Relaxed structures: Fm-3m Na2Te(110) on Pn-3m Cu2O(110)

2 cells of Na2Te(110) on 3 of Cu2O(110), with [001] along [1-11]; the film is strained by +1.7% and +1.7% in the plane and −1.0% along its normal. The learned potential PET-MAD placed the film on the substrate, for up to three pairs of terminations. DFT then relaxed up to 6 Å on each side of the interface, with the rest of the substrate held and the rest of the film rigid, and the same atoms of each slab alone.

The interface (96 Cu, 32 Na, 48 O and 16 Te atoms), relaxed in r2SCAN+rVV10:
192
Lattice="4.2398 5.996 0 -8.4796 5.996 0 0 0 56" pbc="T T F"
Cu -2.422 3.002 7.061
Cu 1.818 3.002 7.061
Cu -2.422 8.998 7.061
O -4.191 3.002 7.713
O 0.049 3.002 7.713
O -6.235 6.001 7.743
O -1.995 6.001 7.743
O 2.245 6.001 7.743
O -4.191 8.998 7.713
Cu -0.877 1.411 7.872
Cu -5.115 4.595 7.876
Cu -0.875 4.595 7.876
Cu -5.117 7.407 7.872
Cu -0.877 7.407 7.872
Cu -5.115 10.591 7.876
Cu -7.337 6.001 9.19
Cu -3.097 6.001 9.19
Cu 1.143 6.001 9.19
Cu -3.316 2.997 9.376
Cu 0.923 2.997 9.376
Cu -3.316 8.993 9.376
Cu -1 1.518 10.733
Cu -5.236 4.486 10.727
Cu -0.996 4.486 10.727
O -8.429 6.001 10.69
O -4.189 6.001 10.69
O 0.05 6.001 10.69
Cu -5.24 7.514 10.733
Cu -1 7.514 10.733
Cu -5.236 10.482 10.727
O -2.087 3.004 10.756
O -6.327 9 10.756
O -2.087 9 10.756
Cu -3.18 2.998 12.212
Cu 1.06 2.998 12.212
Cu -7.42 5.996 12.212
Cu -3.18 5.996 12.212
Cu 1.06 5.996 12.212
Cu -3.18 8.994 12.212
Cu -1.06 1.499 13.711
O -4.24 2.998 13.711
O 0 2.998 13.711
Cu -5.3 4.497 13.711
Cu -1.06 4.497 13.711
Cu 3.18 4.497 13.711
O -6.36 5.996 13.711
O -2.12 5.996 13.711
O 2.12 5.996 13.711
Cu -5.3 7.495 13.711
Cu -1.06 7.495 13.711
O -4.24 8.994 13.711
Cu -3.18 2.998 15.21
Cu 1.06 2.998 15.21
Cu -7.42 5.996 15.21
Cu -3.18 5.996 15.21
Cu 1.06 5.996 15.21
Cu -3.18 8.994 15.21
O 0 0 16.709
Cu -1.06 1.499 16.709
O -2.12 2.998 16.709
O 2.12 2.998 16.709
Cu -5.3 4.497 16.709
Cu -1.06 4.497 16.709
Cu 3.18 4.497 16.709
O -4.24 5.996 16.709
O 0 5.996 16.709
Cu -5.3 7.495 16.709
Cu -1.06 7.495 16.709
O -2.12 8.994 16.709
Cu -3.18 2.998 18.208
Cu 1.06 2.998 18.208
Cu -7.42 5.996 18.208
Cu -3.18 5.996 18.208
Cu 1.06 5.996 18.208
Cu -3.18 8.994 18.208
Cu -1.06 1.499 19.707
O -4.24 2.998 19.707
O 0 2.998 19.707
Cu -5.3 4.497 19.707
Cu -1.06 4.497 19.707
Cu 3.18 4.497 19.707
O -6.36 5.996 19.707
O -2.12 5.996 19.707
O 2.12 5.996 19.707
Cu -5.3 7.495 19.707
Cu -1.06 7.495 19.707
O -4.24 8.994 19.707
Cu -3.18 2.998 21.206
Cu 1.06 2.998 21.206
Cu -7.42 5.996 21.206
Cu -3.18 5.996 21.206
Cu 1.06 5.996 21.206
Cu -3.18 8.994 21.206
O 0 0 22.705
Cu -1.06 1.499 22.705
O -2.12 2.998 22.705
O 2.12 2.998 22.705
Cu -5.3 4.497 22.705
Cu -1.06 4.497 22.705
Cu 3.18 4.497 22.705
O -4.24 5.996 22.705
O 0 5.996 22.705
Cu -5.3 7.495 22.705
Cu -1.06 7.495 22.705
O -2.12 8.994 22.705
Cu -3.18 2.998 24.203
Cu 1.06 2.998 24.203
Cu -7.42 5.996 24.203
Cu -3.18 5.996 24.203
Cu 1.06 5.996 24.203
Cu -3.18 8.994 24.203
Cu 3.201 4.558 25.643
Cu -5.271 7.509 25.598
Cu -1.113 1.495 25.689
O -4.188 2.972 25.738
O -0.051 2.987 25.666
Cu -5.286 4.451 25.665
Cu -1.084 4.498 25.673
O -6.317 5.979 25.654
O -2.122 6.005 25.7
O 2.052 6.009 25.744
Cu -1.042 7.493 25.724
O -4.222 9.035 25.688
Cu 1.251 3.081 26.958
Cu -3.342 5.909 27.082
Cu -7.41 6.188 27.13
Cu -3.203 8.927 27.232
Cu 0.976 6.034 27.258
Cu -3.326 2.956 27.382
Cu -5.329 7.533 28.311
O -5.975 9.245 28.285
O -4.616 5.845 28.434
Cu -5.059 10.819 28.379
Cu -5.557 4.278 28.502
Cu -1.268 1.702 28.576
Cu -1.381 4.532 28.578
Cu -1.246 7.311 28.566
O 0.059 0.406 28.667
O -0.057 5.865 28.785
O -2.316 8.799 28.836
O -2.438 3.046 28.986
Cu 0.968 4.181 29.295
Cu -3.205 5.969 29.667
Cu 0.917 1.642 29.805
Na -3.451 9.051 30.798
Na 0.501 6.464 31.005
Na -1.652 3.293 31.213
Na -5.544 6.203 31.496
Te 1.663 3.178 31.556
Te -2.438 6.208 31.919
Te 1.647 7.664 33.838
Te -2.613 10.697 33.858
Na 0.506 1.646 33.966
Na 2.747 4.738 33.956
Na -3.704 4.579 34.081
Na -1.446 7.854 34.123
Na -1.529 3.203 36.465
Te 1.643 3.191 36.466
Na -5.769 6.201 36.465
Te -2.597 6.189 36.466
Na 0.576 6.176 36.467
Na -3.664 9.174 36.467
Na 0.576 1.679 38.996
Na -3.664 4.676 38.996
Na 2.71 4.702 38.995
Na -1.529 7.7 38.995
Te 1.643 7.688 38.995
Te -2.597 10.686 38.995
Na -1.529 3.203 41.524
Te 1.643 3.191 41.525
Na -5.769 6.201 41.524
Te -2.597 6.189 41.525
Na 0.576 6.176 41.525
Na -3.664 9.174 41.525
Na 0.576 1.679 44.054
Na -3.664 4.676 44.054
Na 2.71 4.702 44.053
Na -1.529 7.7 44.053
Te 1.643 7.688 44.054
Te -2.597 10.686 44.054
Na -1.537 3.194 46.558
Te 1.643 3.193 46.631
Na -5.777 6.192 46.558
Te -2.597 6.191 46.631
Na 0.582 6.182 46.557
Na -3.658 9.18 46.557
Na 0.46 1.513 48.959
Na -3.779 4.511 48.959
Na 2.827 4.862 48.958
Te 1.646 7.685 49.02
Na -1.413 7.86 48.958
Te -2.594 10.683 49.02

The strained slab of Fm-3m Na2Te(110) alone (32 Na and 16 Te atoms), relaxed in r2SCAN+rVV10:
48
Lattice="4.2398 5.996 0 -8.4796 5.996 0 0 0 30.72" pbc="T T F"
Te 1.633 3.165 6.6
Te -2.606 6.163 6.6
Na -1.426 3.339 6.661
Na 0.447 5.986 6.662
Na -5.666 6.337 6.661
Na -3.793 8.984 6.662
Te 1.63 7.666 8.99
Te -2.609 10.664 8.99
Na 0.57 1.662 9.062
Na -3.669 4.66 9.062
Na 2.693 4.67 9.063
Na -1.547 7.668 9.063
Na -1.542 3.179 11.565
Te 1.63 3.168 11.566
Na -5.782 6.178 11.565
Te -2.61 6.166 11.566
Na 0.564 6.152 11.566
Na -3.676 9.15 11.566
Na 0.564 1.655 14.096
Na -3.676 4.653 14.096
Na 2.698 4.678 14.094
Na -1.542 7.676 14.094
Te 1.63 7.665 14.095
Te -2.61 10.663 14.095
Na -1.542 3.179 16.623
Te 1.63 3.168 16.624
Na -5.782 6.178 16.623
Te -2.61 6.166 16.624
Na 0.564 6.152 16.625
Na -3.676 9.15 16.625
Na 0.564 1.655 19.154
Na -3.676 4.653 19.154
Na 2.698 4.678 19.152
Na -1.542 7.676 19.152
Te 1.63 7.665 19.153
Te -2.61 10.663 19.153
Na -1.55 3.171 21.657
Te 1.63 3.17 21.73
Na -5.79 6.169 21.657
Te -2.61 6.168 21.73
Na 0.569 6.159 21.656
Na -3.67 9.157 21.656
Na 0.448 1.49 24.059
Na -3.792 4.488 24.059
Na 2.814 4.839 24.058
Te 1.633 7.662 24.12
Na -1.426 7.837 24.058
Te -2.607 10.659 24.12
